Relaxed surfaces of CdSiP2 (Pna21)

Miller indices refer to the conventional cell with roughly a = 6.6 Å, b = 8.0 Å, c = 6.4 Å. A slab's termination, or an adsorbate's site, needn't be the most stable one. Unless it was free, the lattice is the bulk crystal's, which may come from another functional.

A (010) slab (8 Cd, 16 P and 8 Si atoms), relaxed in r2SCAN+rVV10:
32
Lattice="6.4237 0 0 0 6.612 0 0 0 28.6215" pbc="T T F"
P 5.895 6.026 6.89
P 2.195 3.618 7.441
Cd 3.521 5.795 7.667
Si 0.121 4.252 7.869
Cd 0 0.512 9.198
P 5.416 2.863 9.162
Si 3.135 2.888 9.339
P 2.536 0.704 9.497
P 2.499 4.007 11.187
Si 3.173 6.158 11.327
Cd 6.371 3.821 11.378
P 5.44 6.217 11.434
P 2.216 0.359 13.168
Si 6.381 0.393 13.303
Cd 3.182 2.716 13.295
P 5.719 2.542 13.5
P 5.719 5.848 15.122
Si 6.381 3.699 15.319
Cd 3.182 6.022 15.326
P 2.216 3.665 15.454
Cd 6.371 0.515 17.243
P 5.44 2.911 17.188
Si 3.173 2.852 17.294
P 2.499 0.701 17.434
P 2.536 4.01 19.124
Si 3.135 6.194 19.283
Cd 0 3.818 19.423
P 5.416 6.169 19.459
Si 0.121 0.946 20.752
Cd 3.521 2.489 20.954
P 2.195 0.312 21.18
P 5.895 2.72 21.731

A (010) slab (8 Cd, 16 P and 8 Si atoms), relaxed in r2SCAN+rVV10:
32
Lattice="6.4237 0 0 0 6.612 0 0 0 28.6032" pbc="T T F"
P 2.25 0.158 6.941
P 5.871 2.657 7.391
Cd 3.382 2.269 7.685
Si 0.389 0.684 7.813
P 5.696 5.906 9.126
Si 6.387 3.743 9.288
Cd 3.115 6.043 9.268
P 2.231 3.669 9.486
P 5.421 2.95 11.155
Cd 6.368 0.589 11.306
Si 3.16 2.859 11.345
P 2.504 0.695 11.464
P 2.507 4.006 13.164
Cd 6.389 3.885 13.316
Si 3.151 6.161 13.293
P 5.41 6.24 13.463
P 2.198 0.372 15.14
Si 6.363 0.451 15.311
Cd 3.177 2.727 15.288
P 5.719 2.606 15.44
P 5.716 5.917 17.139
Si 6.372 3.753 17.258
Cd 3.156 6.023 17.297
P 2.209 3.662 17.449
P 5.443 2.943 19.117
Cd 6.327 0.569 19.335
Si 3.175 2.869 19.315
P 2.484 0.706 19.477
Si 3.601 5.928 20.79
Cd 0.17 4.343 20.918
P 2.659 3.955 21.212
P 5.462 6.454 21.662

A (100) slab (8 Cd, 16 P and 8 Si atoms), relaxed in r2SCAN+rVV10:
32
Lattice="6.4237 0 0 0 7.9559 0 0 0 25.7009" pbc="T T F"
P 5.967 5.162 6.92
P 5.461 0.836 7.491
Cd 3.614 4.924 7.648
Si 3.402 0.85 8.087
P 2.186 7.006 8.111
Si 6.31 6.846 8.287
Cd 6.335 3.12 8.388
P 2.481 2.793 8.618
P 5.732 6.845 10.497
Cd 3.176 6.996 10.589
Si 3.162 3.023 10.775
P 5.419 3.169 10.816
P 2.193 4.869 11.571
Si 6.348 5.017 11.649
Cd 6.383 1.013 11.767
P 2.504 1.18 11.885
P 5.716 5.158 13.816
Cd 3.171 4.991 13.934
P 5.405 0.891 14.13
Si 3.136 1.039 14.052
Si 6.374 7.001 14.926
P 2.207 7.146 14.885
Cd 6.388 3.018 15.112
P 2.52 2.867 15.203
P 5.693 6.771 17.083
Cd 3.123 7.098 17.313
Si 3.098 2.868 17.414
P 5.398 3.028 17.59
Si 0.19 4.827 17.614
Cd 0.402 0.946 18.053
P 2.249 4.814 18.21
P 2.755 1.184 18.781

A (110) slab (12 Cd, 24 P and 12 Si atoms), relaxed in r2SCAN+rVV10 with the first 18 atoms held:
48
Lattice="6.4237 0 0 0 10.3448 0 0 0 28.7634" pbc="T T F"
Cd 3.225 5.766 11.403
Cd 0.014 1.341 12.302
P 2.556 1.556 12.275
Cd 3.225 9.445 12.645
P 5.768 9.23 12.671
Cd 0.014 5.019 13.543
P 2.556 4.954 13.75
Si 3.207 2.817 14.029
P 5.465 2.75 14.196
Si 6.419 8.565 14.721
P 2.253 8.388 14.756
Si 3.207 6.447 15.31
P 5.465 6.624 15.275
P 2.253 1.917 15.836
Si 6.419 1.85 16.003
P 5.768 10.058 16.281
Cd 3.225 9.993 16.488
P 2.556 5.782 17.36
P 2.73 7.835 6.997
P 5.852 4.789 7.491
Cd 0.427 7.087 7.581
Cd 3.501 5.588 7.892
P 2.69 0.74 8.513
Cd 0.238 0.638 8.927
Si 3.169 8.893 8.88
P 5.474 8.769 9.082
Si 6.398 4.362 9.565
P 2.256 4.148 9.661
Si 3.197 2.175 10.161
P 5.453 2.422 10.226
P 2.267 8.046 10.791
Si 0.007 7.932 10.923
P 5.777 5.803 11.237
Cd 0.003 5.568 17.355
Cd 3.212 3.317 17.702
P 5.768 3.092 17.785
Cd 0.016 9.371 18.634
P 2.554 9.14 18.813
Si 3.229 7.004 19.124
P 5.484 7.088 19.314
Si 6.384 2.383 19.831
Si 3.481 0.454 19.862
P 2.252 2.252 19.94
Si 0.247 5.697 20.483
P 5.53 0.439 20.583
Cd 3.497 4.153 21.022
P 2.273 6.347 21.049
P 5.948 3.882 21.467

A (120) slab (12 Cd, 24 P and 12 Si atoms), relaxed in r2SCAN+rVV10:
48
Lattice="6.4237 0 0 0 15.4327 0 0 0 22.783" pbc="T T F"
P 2.264 15.326 6.893
P 2.685 4.147 7.054
P 2.23 11.26 7.353
P 2.677 7.693 7.49
Cd 0.374 3.72 7.817
Si 0.441 15.255 7.917
Cd 0.242 7.642 7.952
Si 0.193 11.496 8.029
Cd 3.099 1.94 8.259
P 5.364 9.759 8.401
P 5.661 13.435 8.356
Cd 3.066 13.451 8.447
Si 3.1 5.719 8.547
P 5.68 1.564 8.65
Si 3.076 9.596 8.617
P 5.395 5.647 8.786
P 2.188 5.586 10.628
P 2.201 1.505 10.74
Si 6.356 1.669 10.817
Si 6.353 5.492 10.803
Cd 6.343 9.469 10.845
P 2.467 9.713 10.786
P 2.488 13.41 10.974
Cd 6.353 13.42 10.958
Cd 3.141 3.577 11.825
P 5.7 3.587 11.809
Cd 3.131 7.528 11.938
P 5.413 0.059 12.043
P 5.678 7.284 11.997
Si 3.141 11.505 11.98
Si 3.144 15.328 11.966
P 5.399 11.411 12.155
P 2.183 11.35 13.997
P 2.468 0 14.133
Si 6.288 7.4 14.166
Si 6.312 11.278 14.236
Cd 6.278 3.546 14.336
P 2.449 3.562 14.427
P 2.152 7.238 14.382
Cd 6.311 15.057 14.524
Si 3.405 5.501 14.754
Cd 3.454 9.355 14.831
Si 3.653 1.742 14.866
Cd 3.585 13.277 14.966
P 5.889 9.304 15.293
P 5.442 5.737 15.43
P 5.897 12.849 15.729
P 5.476 1.671 15.89

A (210) slab (16 Cd, 32 P and 16 Si atoms), relaxed in r2SCAN+rVV10 with the first 25 atoms held:
64
Lattice="6.4237 0 0 0 17.2309 0 0 0 25.8964" pbc="T T F"
Si 3.207 13.174 11
P 5.465 13.061 11.14
Cd 0.014 15.422 11.186
P 2.556 15.298 11.364
P 5.768 2.471 11.595
Cd 3.225 2.685 11.634
Cd 0.014 4.927 11.967
P 2.556 5.14 12.005
P 5.768 9.544 12.236
Cd 3.225 9.42 12.415
P 2.253 11.781 12.461
Si 6.419 11.668 12.601
P 2.253 1.052 13.339
Si 3.207 16.265 13.296
P 5.465 16.444 13.314
Si 6.419 1.231 13.358
Si 3.207 5.828 14.053
P 5.465 5.714 14.192
Cd 0.014 8.075 14.239
P 2.556 7.951 14.417
P 5.768 12.355 14.648
Cd 3.225 12.569 14.686
Cd 0.014 14.811 15.02
P 2.556 15.025 15.058
P 5.768 2.197 15.289
P 5.48 13.81 7.047
P 2.282 15.781 6.994
Si 3.397 14.076 7.759
Si 0.218 15.492 7.758
P 5.458 3.046 7.953
P 2.653 5.474 8.234
P 5.973 9.674 8.259
Si 3.406 3.467 8.606
Cd 0.177 5.222 8.603
Cd 3.6 10.039 8.877
Cd 6.351 12.07 8.935
P 2.519 12.472 8.952
P 5.773 16.894 9.175
P 2.249 1.772 9.302
Cd 3.239 16.669 9.329
Si 6.418 1.813 9.557
Si 3.203 6.414 10.243
P 2.236 8.427 10.245
Si 6.39 8.714 10.212
P 5.455 6.648 10.281
P 2.269 4.443 15.533
Cd 3.215 2.05 15.594
Si 6.405 4.357 15.749
P 2.237 10.86 16.32
Si 3.192 8.808 16.446
P 5.476 9.029 16.425
Si 6.408 11.049 16.422
Cd 0.4 0.668 17.04
Si 3.11 15.912 17.106
P 5.412 15.766 17.301
Cd 3.616 5.613 17.488
P 2.775 0.749 17.722
Cd 0.357 7.102 17.687
P 5.925 4.703 17.856
Cd 3.371 12.312 18.019
Si 0.154 14.067 17.987
P 2.683 7.806 18.313
P 5.844 12.041 18.384
P 2.206 14.463 18.593

A (320) slab (24 Cd, 48 P and 24 Si atoms), relaxed in r2SCAN+rVV10 with the first 48 atoms held:
96
Lattice="6.4237 0 0 0 27.2863 0 0 0 26.0939" pbc="T T F"
P 5.768 0.394 10.891
P 2.253 2.643 10.864
Si 6.419 2.545 11.016
P 2.253 9.201 11.01
Si 6.419 9.381 11.008
P 5.768 20.58 11.046
Cd 3.225 0.291 11.083
Cd 0.014 16.281 11.118
Cd 3.225 20.797 11.06
Cd 0.014 23.062 11.14
Si 3.207 7.191 11.192
P 5.465 7.371 11.19
Si 3.207 14.027 11.184
P 2.556 23.279 11.155
P 5.465 13.93 11.336
P 2.556 16.178 11.309
P 5.768 10.558 12.819
P 2.253 12.806 12.792
Si 6.419 12.709 12.944
P 2.253 19.365 12.938
Si 6.419 19.545 12.936
P 5.768 3.457 12.974
Cd 3.225 3.674 12.988
Cd 3.225 10.455 13.01
Cd 0.014 26.445 13.046
Cd 0.014 5.939 13.068
P 2.556 6.156 13.082
Si 3.207 17.355 13.12
P 5.465 17.535 13.118
Si 3.207 24.19 13.112
P 2.556 26.342 13.237
P 5.465 24.093 13.264
P 5.768 20.721 14.747
P 2.253 22.97 14.72
P 2.253 2.242 14.866
Si 6.419 2.422 14.864
P 5.768 13.621 14.901
Cd 3.225 13.838 14.916
Cd 3.225 20.618 14.938
Si 6.419 22.873 14.872
Si 3.207 0.232 15.048
P 5.465 0.412 15.046
Si 3.207 7.068 15.04
Cd 0.014 9.322 14.973
Cd 0.014 16.103 14.996
P 2.556 16.319 15.01
P 5.465 6.971 15.192
P 2.556 9.219 15.165
P 5.868 0.063 7.008
P 2.707 3.204 7.134
P 2.631 23.143 7.412
P 5.422 20.698 7.474
Cd 3.549 0.855 7.575
Cd 0.414 2.313 7.557
Cd 0.157 22.904 7.802
Si 3.372 21.176 8.032
P 6.015 17.303 8.812
P 2.202 19.567 8.906
P 5.909 10.197 9.034
P 2.26 26.366 9.019
Si 6.399 26.584 8.984
P 2.718 13.384 9.135
Si 6.326 19.441 9.131
Si 3.162 3.877 9.185
Si 3.197 24.36 9.241
P 5.463 3.689 9.345
P 2.714 6.106 9.279
P 5.451 24.553 9.314
Cd 3.622 17.491 9.383
Cd 3.591 11.018 9.543
Cd 0.415 12.482 9.545
Cd 0.262 5.864 9.572
Si 0.214 5.467 16.206
Cd 3.433 3.8 16.407
Si 3.505 10.65 16.469
Cd 0.407 26.241 16.596
P 5.899 3.504 16.801
P 2.257 6.01 16.79
Si 6.389 12.533 16.773
P 5.741 23.815 16.819
Cd 3.151 24.27 16.769
P 2.254 12.38 16.918
Cd 0.047 19.627 16.936
Si 3.225 17.239 16.958
P 5.556 10.484 17.147
P 2.578 19.405 17.105
P 2.781 26.74 17.105
P 5.485 17.29 17.196
Si 0.241 15.692 18.065
Si 0.217 22.362 18.185
Cd 3.497 14.064 18.29
Si 3.464 20.97 18.351
P 5.946 13.717 18.668
P 2.273 16.218 18.717
P 2.298 22.728 18.84
P 5.518 20.744 19.141

A (110) slab (24 Cd, 48 P and 24 Si atoms), relaxed in r2SCAN+rVV10:
96
Lattice="6.4237 0 0 0 20.6896 0 0 0 30.0313" pbc="T T F"
P 2.692 18.219 6.941
P 5.863 15.07 7.392
Cd 0.416 17.386 7.516
Cd 3.571 15.996 7.774
P 2.715 0.746 8.49
P 2.6 11.114 8.567
Si 3.14 19.218 8.846
Cd 0.284 0.504 8.922
Cd 0.125 10.968 8.988
P 5.438 19.058 9.039
P 5.39 8.708 9.053
P 2.254 4.147 9.522
Si 3.331 9.305 9.523
P 2.226 14.543 9.546
Si 6.363 14.738 9.483
P 5.406 2.371 10.089
Si 3.108 2.155 10.179
Si 3.158 12.641 10.176
P 5.411 12.809 10.209
Si 0.213 4.144 10.252
P 2.193 7.889 10.711
P 2.227 18.398 10.754
Si 6.36 7.985 10.937
Si 6.391 18.264 10.901
P 5.741 16.135 11.183
P 5.73 5.838 11.3
Cd 3.185 16.103 11.341
Cd 3.193 5.613 11.377
P 2.504 11.923 12.245
Cd 6.395 1.281 12.301
P 2.516 1.541 12.265
Cd 6.378 11.786 12.331
Cd 3.159 9.466 12.623
Cd 3.175 19.754 12.648
P 5.718 9.269 12.674
P 5.715 19.544 12.655
Cd 6.401 15.401 13.515
Cd 6.396 4.988 13.683
P 2.517 15.308 13.722
P 2.511 4.934 13.754
Si 3.15 2.787 14.021
Si 3.146 13.181 14.019
P 5.41 2.714 14.181
P 5.404 13.137 14.225
P 2.196 8.362 14.707
Si 6.363 8.582 14.719
Si 6.371 18.916 14.722
P 2.203 18.727 14.77
Si 3.152 6.43 15.312
P 5.408 6.65 15.324
Si 3.159 16.785 15.309
P 5.415 16.975 15.261
P 2.192 1.874 15.806
P 2.198 12.298 15.85
Si 6.358 1.831 16.013
Si 6.362 12.225 16.01
Cd 3.184 10.024 16.348
P 5.723 10.078 16.277
P 5.729 20.393 16.309
Cd 3.189 20.301 16.516
Cd 6.371 5.546 17.408
P 2.506 5.742 17.357
Cd 6.387 15.947 17.383
P 2.503 16.157 17.376
Cd 3.166 3.226 17.701
Cd 3.183 13.731 17.731
P 5.716 3.089 17.786
P 5.728 13.471 17.767
P 2.518 9.174 18.731
Cd 6.405 9.399 18.654
Cd 6.397 19.598 18.69
P 2.529 19.567 18.848
Si 3.148 7.026 19.094
Si 3.179 17.438 19.13
P 5.405 7.122 19.321
P 5.438 17.303 19.277
P 2.199 2.203 19.823
Si 3.425 10.868 19.78
Si 6.37 2.371 19.855
P 2.194 12.641 19.943
Si 6.319 12.857 19.853
Si 3.151 0.274 20.548
P 5.438 0.469 20.485
Si 0.119 5.707 20.508
P 5.466 10.864 20.51
Cd 3.337 4.044 21.043
P 2.178 6.304 20.979
P 2.227 16.644 20.992
Cd 3.496 14.507 21.109
Si 6.352 16.484 21.186
P 5.812 3.898 21.465
P 5.927 14.266 21.541
Cd 0.359 19.705 22.257
Cd 3.628 18.316 22.516
P 2.652 20.632 22.64
P 5.904 17.483 23.09

A (210) slab (32 Cd, 64 P and 32 Si atoms), relaxed in r2SCAN+rVV10:
128
Lattice="6.4237 0 0 0 34.4618 0 0 0 26.6533" pbc="T T F"
P 5.412 31.071 7.114
P 2.209 33.004 7.083
Si 3.336 31.322 7.857
Si 0.151 32.73 7.88
P 5.427 3 7.991
P 5.357 20.237 7.987
P 2.625 5.442 8.238
P 2.568 22.658 8.219
P 5.891 9.693 8.307
P 5.907 26.919 8.263
Si 3.374 3.447 8.631
Cd 0.148 5.2 8.608
Si 3.305 20.617 8.612
Cd 0.096 22.367 8.589
P 2.688 12.792 8.76
Cd 3.567 10.403 8.909
P 5.911 16.722 8.879
Cd 3.54 27.287 8.901
Cd 6.319 29.311 8.929
Cd 0.377 11.89 9.139
P 2.472 29.709 9.058
P 2.131 18.897 9.224
P 2.218 1.761 9.374
Cd 3.205 33.902 9.413
P 5.748 34.084 9.36
Si 6.256 18.786 9.484
Si 6.385 1.803 9.62
Cd 3.539 16.729 9.603
P 2.242 8.481 10.149
Si 3.181 6.476 10.216
Si 6.379 8.714 10.194
Si 3.144 23.631 10.171
Si 6.34 25.933 10.193
P 5.432 6.648 10.266
P 5.396 23.879 10.253
P 2.185 25.652 10.262
Si 3.164 13.081 10.875
Cd 6.382 15.417 11.007
P 5.443 13.029 11.096
Si 3.154 30.366 11.13
P 5.414 30.261 11.154
P 2.497 15.212 11.356
P 2.506 32.498 11.441
Cd 6.392 32.576 11.421
P 5.712 19.689 11.527
Cd 3.146 19.848 11.509
P 5.736 2.525 11.63
Cd 3.173 2.732 11.714
Cd 6.368 22.155 11.918
P 2.502 22.352 11.935
Cd 6.4 5.058 12.02
P 2.523 5.192 11.973
P 5.756 9.527 12.244
P 5.724 26.781 12.228
Cd 3.197 9.375 12.369
P 2.218 11.757 12.438
Cd 3.185 26.602 12.424
P 2.189 28.963 12.543
Si 6.377 11.659 12.588
Si 6.345 28.893 12.666
Si 3.166 16.201 13.242
P 2.187 18.234 13.236
P 5.428 16.405 13.259
Si 6.346 18.433 13.28
P 2.216 1.09 13.394
Si 6.378 1.294 13.411
Si 3.134 33.524 13.373
P 5.398 33.724 13.418
Si 3.133 23.064 13.988
Si 3.165 5.837 14.065
P 5.401 22.995 14.11
P 5.43 5.739 14.215
Cd 6.397 25.355 14.229
Cd 6.409 8.121 14.284
P 2.544 7.969 14.41
P 2.512 25.176 14.426
Cd 3.188 12.438 14.633
P 5.735 12.304 14.68
P 5.714 29.605 14.718
Cd 3.156 29.802 14.735
Cd 6.385 14.764 14.939
P 2.524 14.971 15.024
Cd 6.358 32.109 15.144
P 2.501 32.268 15.126
Cd 3.18 19.381 15.233
P 5.718 19.459 15.212
P 5.709 2.284 15.297
Si 6.366 21.592 15.523
P 2.203 21.697 15.499
Cd 3.17 2.079 15.646
P 2.231 4.467 15.557
Si 6.376 4.415 15.778
P 2.22 10.848 16.388
Si 6.393 11.019 16.437
P 5.397 26.306 16.391
P 2.185 28.078 16.4
Si 3.167 8.781 16.459
P 5.454 9.015 16.505
Si 3.129 26.024 16.461
Si 6.356 28.327 16.482
Si 3.173 15.693 17.033
Cd 0.327 0.767 17.051
Cd 6.417 18.055 17.241
Si 3.044 33.172 17.169
P 5.429 15.735 17.279
P 2.536 17.873 17.294
P 5.343 33.06 17.429
Cd 3.589 5.606 17.514
P 5.684 22.249 17.596
Cd 0.355 7.092 17.744
Cd 3.108 22.647 17.724
P 2.699 0.774 17.774
Cd 0.328 24.671 17.752
P 5.9 4.704 17.893
Cd 3.36 12.295 18.045
Si 0.163 14.049 18.022
Si 0.093 31.341 18.041
Cd 3.308 29.591 18.064
P 2.679 7.803 18.346
P 5.837 12.054 18.415
P 2.695 25.038 18.391
P 5.779 29.3 18.434
P 2.215 14.496 18.662
P 2.145 31.72 18.667
Si 3.362 19.228 18.774
Si 0.124 20.635 18.796
P 2.201 20.887 19.539
P 5.421 18.953 19.571
